Relaxed point defects in W4S8As3 (P-3)

Each is one defect in a periodic cell, named by the atoms that it adds and removes. Nearby atoms may have rearranged, and its site needn't be the most stable one. Unless it was free, the lattice is the bulk crystal's, which may come from another functional.

One interstitial W atom (As18S48W25, charge -1, atomic moments summing to 0.7 μB), loosely relaxed in r2SCAN+rVV10:
91
Lattice="9.4753 5.4706 0 0 10.9411 0 0 0 17.6989" pbc="T T T"
S 1.518 0.901 1.594
S 3.1 3.63 1.588
S 6.261 3.629 1.624
S 1.507 6.36 1.587
S 4.679 6.365 1.585
S 7.841 6.36 1.595
S 3.096 9.105 1.577
S 6.271 9.097 1.595
S 9.415 9.106 1.598
S 4.681 11.84 1.589
S 7.835 11.835 1.596
S 9.414 14.571 1.596
W 3.084 7.282 3.139
W 4.675 10.004 3.143
W 3.101 1.817 3.157
W 1.526 4.538 3.162
W 4.667 4.541 3.162
W 7.843 4.542 3.171
W 6.261 7.268 3.158
W 9.411 7.284 3.16
W 1.523 10.012 3.156
W 7.841 10.02 3.171
W 6.27 12.743 3.174
W 9.406 12.745 3.164
S 1.519 0.901 4.724
S 3.111 3.629 4.737
S 1.519 6.361 4.724
S 4.649 6.371 4.693
S 7.843 6.363 4.729
S 3.102 9.097 4.72
S 6.254 9.093 4.727
S 9.423 9.101 4.734
S 4.677 11.815 4.7
S 7.834 11.842 4.747
S 9.425 14.574 4.723
S 6.254 3.629 4.849
W 6.162 3.792 7.195
As 5.726 6.165 7.345
As 5.137 12.534 7.658
As 8.51 14.596 7.87
As 8.509 7.355 8.146
As 2.144 3.823 8.193
As 2.181 7.453 8.171
As 8.566 10.886 8.152
As 2.181 11.073 8.301
As 5.201 9.245 8.423
As 7.189 12.833 9.146
As 4.498 3.35 9.24
As 4.415 7.046 9.234
As 7.36 5.419 9.269
As 1.108 2.005 9.573
As 1.138 5.651 9.563
As 7.465 9.113 9.567
As 1.664 9.206 9.836
As 3.79 10.499 10.04
S 0.015 1.821 13.01
S 1.604 4.549 13.001
S 4.759 4.559 12.991
S 0.018 7.296 12.996
S 3.178 7.297 12.992
S 6.342 7.295 13
S 1.602 10.043 13.021
S 4.778 10.015 13.027
S 7.92 10.034 13.012
S 3.181 12.761 13.001
S 6.336 12.758 12.998
S 7.922 15.497 12.998
W 0.023 3.646 14.573
W 3.185 3.644 14.568
W 1.601 6.38 14.561
W 4.759 6.381 14.563
W 7.915 6.377 14.573
W 0.023 9.116 14.571
W 3.182 9.115 14.573
W 6.35 9.111 14.585
W 4.76 11.85 14.572
W 1.602 11.859 14.58
W 7.918 11.854 14.574
W 6.338 14.585 14.561
S 0.017 1.824 16.143
S 1.605 4.559 16.134
S 4.762 4.559 16.131
S 0.026 7.292 16.135
S 3.177 7.288 16.132
S 6.335 7.284 16.141
S 1.601 10.03 16.142
S 4.761 10.026 16.145
S 7.925 10.033 16.146
S 3.184 12.767 16.141
S 6.337 12.767 16.136
S 7.914 15.493 16.135

One interstitial As atom (As19S48W24, charge +1), loosely relaxed in r2SCAN+rVV10:
91
Lattice="9.4753 5.4706 0 0 10.9411 0 0 0 17.6989" pbc="T T T"
S 0.042 3.443 1.528
S 3.197 3.438 1.537
S 1.617 6.176 1.536
S 4.765 6.173 1.527
S 7.933 6.176 1.519
S 0.047 8.906 1.529
S 3.199 8.909 1.537
S 6.352 8.916 1.525
S 1.623 11.644 1.536
S 4.773 11.645 1.536
S 7.935 11.649 1.53
S 6.351 14.378 1.524
W 0.036 1.618 3.09
W 1.617 4.354 3.1
W 4.775 4.351 3.098
W 0.038 7.087 3.103
W 3.193 7.087 3.104
W 6.343 7.091 3.081
W 1.618 9.817 3.101
W 4.776 9.821 3.103
W 7.932 9.821 3.091
W 3.199 12.56 3.104
W 6.352 12.559 3.096
W 7.935 15.286 3.081
S 7.912 6.17 4.623
S 0.034 3.444 4.657
S 3.196 3.444 4.671
S 1.615 6.173 4.676
S 4.774 6.173 4.657
S 0.034 8.912 4.669
S 3.2 8.91 4.673
S 6.359 8.904 4.665
S 1.616 11.639 4.659
S 4.779 11.642 4.668
S 7.928 11.643 4.652
S 6.365 14.385 4.657
As 9.316 6.702 7.183
As 4.952 13.505 7.78
As 8.287 11.52 8.144
As 8.233 15.519 8.106
As 1.783 4.277 8.236
As 1.887 8.029 8.245
As 5.123 9.838 8.167
As 5.116 6.3 8.269
As 1.793 11.613 8.623
As 8.339 7.818 9.141
As 4.043 4.304 9.339
As 6.811 13.175 9.363
As 0.861 6.175 9.59
As 3.988 8.115 9.623
As 7.118 9.911 9.624
As 4.586 11.852 9.57
As 0.656 9.692 9.699
As 7.033 5.866 9.887
As 1.145 2.615 10.079
S 0.111 1.634 13.008
S 1.703 4.396 13.003
S 4.865 4.382 12.997
S 0.117 7.129 13.005
S 3.273 7.112 12.998
S 6.433 7.13 13.002
S 1.712 9.853 13.005
S 4.862 9.859 12.989
S 8.031 9.855 13.006
S 3.279 12.591 12.996
S 6.443 12.587 12.999
S 8.02 15.318 13.004
W 0.126 3.468 14.565
W 3.282 3.474 14.561
W 1.698 6.211 14.57
W 4.857 6.206 14.562
W 8.01 6.203 14.568
W 0.125 8.945 14.571
W 3.286 8.94 14.562
W 6.441 8.948 14.564
W 1.703 11.677 14.565
W 4.86 11.678 14.561
W 8.019 11.679 14.569
W 6.44 14.41 14.566
S 0.119 1.644 16.131
S 1.702 4.382 16.131
S 4.858 4.383 16.128
S 0.119 7.122 16.137
S 3.28 7.119 16.131
S 6.432 7.123 16.129
S 1.708 9.855 16.132
S 4.86 9.857 16.128
S 8.022 9.852 16.132
S 3.28 12.592 16.128
S 6.435 12.587 16.131
S 8.014 15.323 16.135

One interstitial As atom (As19S48W24, charge -1), loosely relaxed in r2SCAN+rVV10:
91
Lattice="9.4753 5.4706 0 0 10.9411 0 0 0 17.6989" pbc="T T T"
S 1.291 1.269 1.521
S 2.866 3.993 1.54
S 6.025 3.987 1.537
S 1.284 6.722 1.531
S 4.456 6.721 1.528
S 7.601 6.729 1.533
S 2.872 9.465 1.519
S 6.031 9.465 1.54
S 9.18 9.473 1.535
S 4.45 12.203 1.538
S 7.606 12.2 1.544
S 9.177 14.933 1.528
W 2.866 2.17 3.104
W 1.284 4.905 3.106
W 4.447 4.902 3.101
W 7.602 4.908 3.098
W 2.871 7.63 3.08
W 6.025 7.64 3.104
W 9.182 7.647 3.088
W 1.283 10.386 3.08
W 4.45 10.38 3.096
W 7.605 10.378 3.111
W 6.026 13.11 3.109
W 9.189 13.115 3.102
S 2.862 9.458 4.613
S 1.279 1.266 4.653
S 2.865 3.995 4.674
S 6.025 3.994 4.669
S 1.297 6.734 4.673
S 4.447 6.724 4.666
S 7.609 6.731 4.67
S 6.021 9.464 4.678
S 9.183 9.46 4.673
S 4.443 12.196 4.68
S 7.617 12.206 4.677
S 9.183 14.947 4.66
As 1.895 10.396 7.249
As 3.59 8.82 7.726
As 6.326 11.577 8.125
As 3.055 2.463 8.21
As 0.121 8.136 8.165
As 6.382 4.281 8.327
As 3.16 5.839 8.335
As 6.453 7.914 8.377
As 9.445 9.78 8.497
As 9.232 6.344 8.6
As 5.148 9.792 9.396
As 2.08 11.499 9.413
As 2.217 7.763 9.502
As 5.22 13.352 9.5
As 8.324 11.688 9.621
As 5.281 6.083 9.664
As 8.465 15.199 9.718
As 2.143 4.127 9.777
As 8.301 8.165 9.986
S 2.921 2.102 13.002
S 4.492 4.831 13.004
S 1.326 4.851 13.016
S 7.649 4.854 13.017
S 2.931 7.571 13.01
S 6.082 7.581 13.007
S 9.26 7.564 13.033
S 1.339 10.307 13.002
S 4.497 10.317 13.003
S 7.657 10.308 13.009
S 6.093 13.042 13.008
S 9.243 13.052 13.003
W 1.353 1.186 14.586
W 2.915 3.927 14.57
W 6.077 3.928 14.574
W 1.343 6.669 14.578
W 4.504 6.66 14.573
W 7.661 6.669 14.582
W 2.922 9.398 14.571
W 6.078 9.403 14.574
W 9.234 9.398 14.582
W 4.504 12.137 14.571
W 7.666 12.131 14.575
W 9.235 14.874 14.573
S 2.929 2.108 16.142
S 1.34 4.844 16.143
S 4.495 4.837 16.138
S 7.654 4.842 16.143
S 2.926 7.576 16.14
S 6.076 7.581 16.142
S 1.343 10.303 16.143
S 4.499 10.315 16.138
S 7.655 10.312 16.146
S 6.083 13.046 16.139
S 9.238 13.052 16.141
S 9.243 7.574 16.152

One interstitial As atom (As19S48W24, charge -3), loosely relaxed in r2SCAN+rVV10:
91
Lattice="9.4753 5.4706 0 0 10.9411 0 0 0 17.6989" pbc="T T T"
S 1.563 0.933 1.429
S 3.154 3.685 1.426
S 4.735 11.871 1.425
S 6.314 3.674 1.464
S 1.562 6.418 1.459
S 4.732 6.412 1.471
S 7.88 6.411 1.466
S 3.151 9.142 1.468
S 6.309 9.135 1.468
S 9.46 9.138 1.46
S 7.891 11.881 1.468
S 9.462 14.615 1.469
W 3.151 1.849 2.986
W 1.575 4.591 3.004
W 4.724 4.579 3.022
W 7.893 4.596 3.036
W 3.141 7.307 3.033
W 6.309 7.319 3.045
W 9.472 7.306 3.02
W 1.566 10.069 3.021
W 4.736 10.069 3.02
W 7.879 10.057 3.033
W 6.294 12.781 3.016
W 9.469 12.793 3.039
S 1.59 0.948 4.584
S -0.001 3.67 4.594
S 3.139 3.665 4.563
S 6.304 3.666 4.603
S 1.566 6.397 4.606
S 4.722 6.402 4.608
S 7.894 6.409 4.614
S 3.152 9.149 4.599
S 6.308 9.15 4.611
S 4.709 11.888 4.582
S 7.879 11.883 4.604
S 9.47 14.62 4.607
As 3.249 12.815 6.774
As 2.118 10.929 8.186
As 2.068 3.58 8.257
As 5.223 5.303 8.284
As 8.408 7.246 8.3
As 5.213 9.018 8.319
As 5.237 12.606 8.271
As 1.994 7.234 8.521
As 8.423 10.937 8.516
As 8.475 14.454 8.51
As 1.057 1.746 9.617
As 7.317 5.431 9.639
As 4.19 3.503 9.65
As 4.226 7.152 9.655
As 7.32 9.032 9.675
As 4.115 10.826 9.654
As 0.993 5.469 9.922
As 1.04 9.049 9.894
As 7.462 12.734 9.936
S 0.008 1.828 13.001
S 1.603 4.554 13.007
S 4.756 4.57 12.995
S 0.015 7.294 12.989
S 3.157 7.298 12.998
S 6.332 7.299 12.992
S 1.601 10.045 13.006
S 4.762 10.025 13.006
S 7.923 10.049 12.996
S 3.176 12.768 12.991
S 6.324 12.764 13.007
S 7.924 15.488 12.996
W 1.598 0.925 14.57
W 3.184 3.644 14.57
W 0.018 3.653 14.566
W 1.584 6.387 14.571
W 4.75 6.388 14.562
W 7.91 6.381 14.561
W 0.024 9.108 14.567
W 3.174 9.12 14.567
W 6.344 9.121 14.565
W 4.747 11.854 14.571
W 7.92 11.864 14.571
W 6.332 14.591 14.562
S 0.007 1.828 16.131
S 1.598 4.558 16.134
S 4.76 4.566 16.132
S 0.016 7.298 16.145
S 3.172 7.296 16.131
S 6.332 7.296 16.127
S 1.597 10.036 16.133
S 4.757 10.025 16.131
S 7.916 10.036 16.135
S 3.174 12.768 16.139
S 6.329 12.77 16.134
S 7.915 15.499 16.126

One interstitial S atom (As18S49W24, charge -2), relaxed in r2SCAN+rVV10:
91
Lattice="9.4753 5.4706 0 0 10.9411 0 0 0 17.6989" pbc="T T T"
S 1.581 0.913 1.473
S 0.003 3.648 1.488
S 3.169 3.657 1.478
S 6.323 3.651 1.489
S 1.583 6.376 1.483
S 4.732 6.386 1.478
S 7.903 6.382 1.476
S 0.002 9.121 1.476
S 3.162 9.119 1.487
S 6.318 9.127 1.481
S 7.894 11.849 1.483
S 4.75 11.854 1.482
W 3.167 1.829 3.028
W -0.001 7.291 3.033
W 6.314 7.3 3.028
W 1.578 10.033 3.046
W 0.004 1.819 3.051
W 1.586 4.554 3.052
W 4.745 4.569 3.05
W 7.906 4.564 3.053
W 3.155 7.296 3.052
W 4.739 10.034 3.053
W 7.897 10.028 3.053
W 6.324 12.768 3.055
S 0.005 3.642 4.624
S 3.172 3.645 4.613
S 6.324 3.654 4.624
S 1.574 6.379 4.615
S 4.743 6.394 4.615
S 7.889 6.391 4.607
S 0.009 9.111 4.609
S 3.156 9.121 4.622
S 6.32 9.114 4.619
S 1.596 11.859 4.602
S 4.737 11.858 4.618
S 7.902 11.856 4.62
S 0.006 0.062 6.802
As 2.056 3.588 8.22
As 8.352 7.28 8.239
As 2.086 10.914 8.216
As 8.441 14.6 8.236
As 5.236 5.451 8.264
As 2.098 7.276 8.262
As 5.268 9.19 8.485
As 8.303 10.95 8.519
As 5.346 12.696 8.538
As 1.014 1.798 9.58
As 4.124 3.669 9.62
As 1.086 5.424 9.611
As 7.339 5.444 9.603
As 4.192 7.268 9.632
As 1.049 9.104 9.598
As 7.323 9.127 9.88
As 4.215 10.972 9.879
As 7.412 12.789 9.91
S 1.589 4.545 12.992
S 4.751 4.564 12.989
S 0.003 7.288 12.98
S 3.15 7.29 12.992
S 6.323 7.295 12.979
S 9.472 7.294 12.987
S 1.592 10.032 12.989
S 4.751 10.013 12.995
S 7.907 10.039 12.994
S 3.167 12.758 12.98
S 6.305 12.758 12.994
S 7.905 15.487 12.988
W 0.006 3.644 14.561
W 3.171 3.641 14.553
W 1.58 6.372 14.557
W 4.742 6.385 14.553
W 7.901 6.377 14.552
W 0.01 9.112 14.552
W 3.167 9.112 14.56
W 6.331 9.116 14.558
W 4.741 11.84 14.559
W 1.583 11.853 14.552
W 7.896 11.855 14.557
W 6.322 14.582 14.559
S 0.002 1.818 16.12
S 1.59 4.55 16.122
S 4.745 4.561 16.119
S 0.003 7.292 16.119
S 3.159 7.288 16.121
S 6.324 7.291 16.118
S 1.586 10.029 16.118
S 4.747 10.02 16.128
S 7.904 10.032 16.126
S 3.162 12.76 16.119
S 6.316 12.76 16.127
S 7.904 15.494 16.118

One interstitial S atom (As18S49W24, charge -1, atomic moments summing to 0.5 μB), loosely relaxed in r2SCAN+rVV10:
91
Lattice="9.4753 5.4706 0 0 10.9411 0 0 0 17.6989" pbc="T T T"
S 0.057 3.666 1.496
S 3.221 3.678 1.486
S 1.632 6.397 1.497
S 4.785 6.402 1.487
S 7.954 6.398 1.488
S 0.053 9.137 1.493
S 3.216 9.134 1.491
S 6.376 9.144 1.488
S 1.636 11.872 1.478
S 4.808 11.87 1.486
S 7.954 11.871 1.497
S 6.376 14.609 1.5
W 6.366 7.318 3.04
W 1.637 10.05 3.05
W 3.226 12.788 3.033
W 0.059 1.839 3.057
W 1.638 4.571 3.061
W 4.797 4.585 3.062
W 0.055 7.313 3.059
W 3.21 7.313 3.06
W 4.794 10.05 3.057
W 7.954 10.048 3.062
W 6.378 12.785 3.064
W 7.955 15.522 3.067
S 0.058 3.658 4.634
S 3.224 3.66 4.624
S 1.633 6.393 4.625
S 4.794 6.411 4.625
S 7.935 6.416 4.609
S 0.066 9.138 4.628
S 3.212 9.139 4.627
S 6.376 9.135 4.622
S 1.665 11.878 4.592
S 4.791 11.873 4.622
S 7.954 11.873 4.633
S 6.374 14.609 4.635
S 0.058 0.4 6.946
As 5.064 9.014 8.112
As 5.117 5.331 8.199
As 1.866 7.22 8.208
As 1.907 3.511 8.255
As 1.913 10.927 8.274
As 8.295 14.592 8.305
As 8.284 7.255 8.4
As 8.129 10.959 8.382
As 5.272 12.672 8.381
As 4.03 7.199 9.462
As 4.021 3.569 9.592
As 0.874 5.374 9.584
As 7.152 5.409 9.65
As 0.92 9.057 9.617
As 0.95 1.786 9.755
As 6.834 9.388 9.793
As 4.516 10.772 9.762
As 7.303 12.815 9.771
S 0.006 1.811 13.007
S 1.604 4.538 12.995
S 4.763 4.555 12.995
S 0.018 7.283 12.988
S 3.17 7.285 12.998
S 6.336 7.284 12.994
S 1.605 10.026 12.998
S 4.757 10.007 13.015
S 7.919 10.022 12.996
S 3.178 12.749 12.993
S 6.319 12.751 13.005
S 7.922 15.483 12.999
W 0.022 3.635 14.565
W 3.184 3.634 14.559
W 1.597 6.367 14.559
W 4.755 6.374 14.562
W 7.913 6.367 14.568
W 0.024 9.104 14.561
W 3.176 9.105 14.571
W 6.342 9.105 14.567
W 1.596 11.846 14.565
W 4.753 11.837 14.573
W 7.913 11.846 14.559
W 6.337 14.576 14.563
S 0.015 1.814 16.133
S 1.603 4.545 16.126
S 4.759 4.55 16.126
S 0.02 7.281 16.124
S 3.173 7.278 16.129
S 6.334 7.282 16.131
S 1.597 10.021 16.131
S 4.759 10.012 16.137
S 7.92 10.024 16.128
S 3.175 12.756 16.131
S 6.336 12.754 16.131
S 7.918 15.483 16.13

W in place of one As atom (As17S48W25, charge +1), loosely relaxed in r2SCAN+rVV10:
90
Lattice="9.4753 5.4706 0 0 10.9411 0 0 0 17.6989" pbc="T T T"
S 7.906 11.832 1.635
S 6.332 14.579 1.641
S 0.02 3.594 1.686
S 3.165 3.601 1.678
S 1.593 6.346 1.652
S 4.748 6.369 1.651
S 7.931 6.372 1.688
S 0.03 9.114 1.669
S 3.153 9.108 1.674
S 6.328 9.096 1.653
S 1.586 11.835 1.748
S 4.719 11.835 1.669
W 1.591 4.53 3.24
W 4.749 4.543 3.215
W 0.008 7.272 3.208
W 3.165 7.273 3.224
W 6.328 7.274 3.229
W 4.749 10.006 3.231
W 7.911 10.014 3.217
W 6.325 12.75 3.203
W 7.907 15.477 3.23
W 0.007 1.801 3.305
W 1.594 10.002 3.282
W 3.175 12.743 3.289
S 0.002 3.654 4.824
S 3.192 3.653 4.811
S 7.875 6.344 4.823
S 1.577 6.358 4.782
S 4.742 6.365 4.783
S -0.001 9.07 4.795
S 3.189 9.078 4.812
S 6.349 9.104 4.779
S 4.785 11.824 4.794
S 7.897 11.848 4.764
S 6.321 14.568 4.773
S 1.601 11.818 4.951
W 1.805 11.636 7.643
As 2.303 7.28 7.943
As 5.331 9.039 7.927
As 8.502 10.966 8.048
As 5.549 13.076 7.962
As 8.116 14.6 8.03
As 2.22 3.556 8.205
As 1.102 9.504 8.176
As 4.011 11.142 8.19
As 5.294 5.63 8.266
As 8.661 7.158 8.264
As 7.432 9.13 9.349
As 1.144 5.543 9.365
As 4.344 3.672 9.523
As 4.184 7.534 9.548
As 7.463 12.713 9.531
As 7.436 5.456 9.589
As 1.143 1.891 9.759
S 1.547 4.52 13
S 4.708 4.53 13.009
S 3.119 7.254 13.005
S 6.283 7.256 12.998
S 9.426 7.254 13.008
S 1.542 9.993 12.989
S 4.704 9.996 12.989
S 7.865 9.999 12.996
S 3.126 12.73 12.995
S 6.278 12.733 13.005
S 9.444 12.73 12.999
S 7.863 15.457 13.015
W 3.126 3.611 14.566
W 1.545 6.344 14.569
W 4.704 6.35 14.571
W 7.859 6.343 14.574
W 3.125 9.083 14.559
W 6.285 9.083 14.56
W 9.441 9.081 14.565
W 1.544 11.817 14.559
W 4.703 11.816 14.565
W 7.863 11.82 14.566
W 6.283 14.552 14.576
W 9.446 14.551 14.571
S 1.546 4.519 16.135
S 4.701 4.526 16.139
S 3.122 7.263 16.134
S 6.282 7.264 16.136
S 9.443 7.258 16.135
S 1.551 9.998 16.13
S 4.704 9.992 16.128
S 7.862 9.994 16.13
S 3.122 12.727 16.13
S 6.281 12.725 16.137
S 9.442 12.727 16.136
S 7.865 15.462 16.142

W in place of one As atom (As17S48W25, charge -1, atomic moments summing to 1.7 μB), loosely relaxed in r2SCAN+rVV10:
90
Lattice="9.4753 5.4706 0 0 10.9411 0 0 0 17.6989" pbc="T T T"
S 0.148 3.374 1.701
S 3.293 3.376 1.707
S 1.722 6.129 1.684
S 4.876 6.132 1.684
S 8.055 6.139 1.709
S 0.156 8.882 1.706
S 3.28 8.876 1.707
S 6.448 8.866 1.683
S 4.854 11.607 1.701
S 8.036 11.599 1.671
S 6.461 14.345 1.677
S 1.716 11.604 1.751
W 0.139 7.041 3.247
W 8.036 9.773 3.245
W 6.455 12.516 3.241
W 0.148 1.577 3.312
W 1.716 4.309 3.263
W 4.878 4.304 3.253
W 3.296 7.042 3.26
W 6.456 7.045 3.258
W 1.724 9.785 3.303
W 4.872 9.78 3.263
W 3.292 12.511 3.308
W 8.036 15.249 3.263
S 0.137 3.418 4.845
S 3.298 3.412 4.848
S 1.714 6.135 4.822
S 4.878 6.123 4.81
S 8.021 6.128 4.845
S 0.126 8.852 4.841
S 6.457 8.869 4.82
S 4.901 11.601 4.839
S 8.033 11.596 4.792
S 6.458 14.33 4.813
S 3.315 8.858 4.851
S 1.725 11.628 4.994
W 1.626 1.059 7.575
As 1.833 8.02 7.91
As 7.779 15.396 7.893
As 4.948 9.924 7.973
As 4.964 13.731 7.974
As 1.773 4.528 8.06
As 8.067 8.092 8.101
As 4.895 6.393 8.213
As 8.068 11.812 8.191
As 0.705 10.135 8.705
As 3.635 11.82 8.964
As 0.751 2.643 9.339
As 3.857 4.494 9.436
As 0.766 6.348 9.429
As 7.074 6.253 9.45
As 3.785 8.281 9.433
As 6.98 9.943 9.435
As 6.953 13.664 9.452
S 0.039 1.634 12.942
S 1.622 4.372 12.942
S 3.2 7.1 12.946
S 1.622 9.839 12.936
S 4.783 9.846 12.942
S 3.203 12.58 12.94
S 7.94 15.314 12.946
S 4.789 4.369 12.953
S 0.036 7.111 12.956
S 6.355 7.113 12.951
S 7.946 9.842 12.957
S 6.359 12.571 12.954
W 0.048 3.455 14.517
W 3.204 3.459 14.513
W 1.622 6.194 14.517
W 4.781 6.194 14.52
W 7.939 6.195 14.515
W 0.045 8.933 14.518
W 3.203 8.929 14.509
W 6.361 8.932 14.519
W 1.623 11.665 14.508
W 4.779 11.665 14.518
W 7.94 11.664 14.525
W 6.364 14.397 14.52
S 0.046 1.632 16.083
S 1.625 4.37 16.085
S 4.782 4.369 16.087
S 0.046 7.109 16.089
S 3.201 7.108 16.084
S 6.361 7.107 16.087
S 1.627 9.844 16.08
S 4.778 9.841 16.084
S 7.944 9.838 16.09
S 3.198 12.577 16.082
S 6.357 12.575 16.091
S 7.941 15.315 16.087

W in place of one As atom (As17S48W25, charge -3), loosely relaxed in r2SCAN+rVV10:
90
Lattice="9.4753 5.4706 0 0 10.9411 0 0 0 17.6989" pbc="T T T"
S 0.009 3.386 1.697
S 3.159 3.388 1.709
S 1.588 6.137 1.689
S 4.736 6.137 1.69
S 7.91 6.157 1.694
S 0.021 8.894 1.708
S 3.148 8.898 1.709
S 6.318 8.877 1.69
S 1.594 11.61 1.749
S 4.718 11.613 1.698
S 7.893 11.621 1.686
S 6.334 14.356 1.69
W 0.007 1.572 3.282
W 1.579 4.308 3.265
W 4.746 4.309 3.26
W 6.32 7.049 3.257
W 0.009 7.056 3.254
W 3.157 7.061 3.261
W 1.589 9.804 3.316
W 4.74 9.795 3.269
W 7.904 9.787 3.25
W 3.164 12.51 3.318
W 6.301 12.527 3.257
W 7.917 15.284 3.265
S 0.005 3.407 4.839
S 3.169 3.413 4.85
S 1.58 6.138 4.822
S 4.732 6.137 4.812
S 6.331 8.873 4.813
S 7.892 11.615 4.802
S 9.474 14.335 4.849
S 6.339 14.356 4.822
S 7.898 6.15 4.861
S 3.179 8.878 4.864
S 4.749 11.601 4.867
S 1.668 11.597 5.096
W 2.164 11.597 7.479
As 8.162 15.259 7.866
As 2.046 4.464 7.969
As 2.125 7.728 7.956
As 8.221 8.003 8.037
As 5.181 13.429 8.041
As 5.21 9.73 8.07
As 5.246 6.135 8.188
As 8.383 11.617 8.218
As 1.055 9.917 8.717
As 1.08 2.315 8.859
As 3.983 11.559 9.187
As 4.095 4.292 9.4
As 7.412 6.111 9.428
As 4.1 7.98 9.438
As 7.257 13.521 9.403
As 1.052 6.116 9.502
As 7.263 9.797 9.502
S 1.612 9.934 12.942
S 4.762 9.94 12.948
S 3.183 12.665 12.941
S 0.025 1.73 12.955
S 1.609 4.463 12.964
S 4.767 4.467 12.969
S 0.015 7.203 12.965
S 3.178 7.195 12.964
S 6.344 7.202 12.958
S 7.928 9.935 12.978
S 6.34 12.665 12.964
S 7.919 15.402 12.958
W 0.029 3.548 14.537
W 3.19 3.534 14.53
W 1.6 6.292 14.533
W 4.766 6.294 14.534
W 7.924 6.283 14.528
W 0.033 9.031 14.529
W 3.187 9.026 14.525
W 6.337 9.025 14.531
W 1.611 11.752 14.522
W 4.754 11.757 14.53
W 7.918 11.753 14.54
W 6.341 14.49 14.535
S 0.03 1.721 16.1
S 1.613 4.462 16.098
S 4.762 4.465 16.104
S 0.022 7.205 16.105
S 3.181 7.202 16.1
S 6.346 7.199 16.103
S 1.615 9.939 16.104
S 4.756 9.937 16.105
S 7.92 9.928 16.108
S 3.178 12.658 16.109
S 6.337 12.667 16.107
S 7.921 15.403 16.102

W in place of one As atom (As17S48W25, charge -2, atomic moments summing to 0.9 μB), loosely relaxed in r2SCAN+rVV10:
90
Lattice="9.4753 5.4706 0 0 10.9411 0 0 0 17.6989" pbc="T T T"
S 0.013 3.4 1.706
S 3.159 3.404 1.711
S 1.588 6.152 1.691
S 4.736 6.151 1.692
S 7.908 6.166 1.7
S 0.023 8.908 1.715
S 3.145 8.913 1.72
S 6.317 8.888 1.693
S 4.718 11.626 1.702
S 7.893 11.633 1.686
S 6.331 14.369 1.687
S 1.591 11.626 1.751
W 0.002 1.579 3.287
W 1.584 4.331 3.269
W 4.748 4.323 3.262
W 0.008 7.069 3.256
W 3.158 7.07 3.265
W 6.32 7.062 3.263
W 1.583 9.825 3.324
W 4.745 9.808 3.273
W 7.902 9.801 3.251
W 3.165 12.526 3.317
W 6.302 12.543 3.256
W 7.906 15.288 3.269
S 0.005 3.425 4.835
S 3.171 3.43 4.849
S 4.733 6.15 4.817
S 1.58 6.157 4.827
S 6.334 8.886 4.818
S 7.889 11.628 4.802
S 6.333 14.366 4.828
S 7.892 6.152 4.862
S 3.183 8.894 4.862
S 4.75 11.615 4.865
S 9.468 14.345 4.85
S 1.642 11.621 5.057
W 2.16 11.543 7.486
As 8.135 15.21 7.863
As 2.052 4.474 7.952
As 2.132 7.765 7.962
As 8.257 7.959 8.002
As 5.153 13.422 8.022
As 5.211 9.736 8.072
As 5.248 6.145 8.193
As 8.386 11.604 8.199
As 1.019 9.894 8.764
As 1.117 2.341 8.895
As 3.971 11.55 9.218
As 4.094 4.295 9.388
As 7.418 6.084 9.417
As 7.213 13.483 9.393
As 1.049 6.136 9.49
As 4.107 7.995 9.456
As 7.299 9.751 9.467
S 1.608 9.924 12.948
S 3.186 12.662 12.95
S 0.026 1.721 12.953
S 1.608 4.453 12.961
S 4.771 4.456 12.969
S 0.02 7.192 12.966
S 3.181 7.185 12.963
S 6.343 7.193 12.959
S 4.766 9.928 12.952
S 7.93 9.928 12.976
S 6.342 12.657 12.965
S 7.923 15.394 12.959
W 0.031 3.539 14.535
W 3.189 3.536 14.529
W 1.604 6.279 14.532
W 4.766 6.281 14.533
W 7.925 6.277 14.527
W 0.03 9.017 14.529
W 3.188 9.014 14.524
W 6.343 9.016 14.53
W 1.61 11.747 14.521
W 4.76 11.748 14.529
W 7.921 11.748 14.54
W 6.346 14.482 14.534
S 0.031 1.713 16.098
S 1.611 4.453 16.1
S 4.765 4.455 16.102
S 0.026 7.194 16.104
S 3.183 7.193 16.099
S 6.346 7.19 16.099
S 1.612 9.929 16.096
S 4.761 9.925 16.099
S 7.924 9.921 16.106
S 3.182 12.655 16.1
S 6.338 12.659 16.105
S 7.925 15.396 16.1
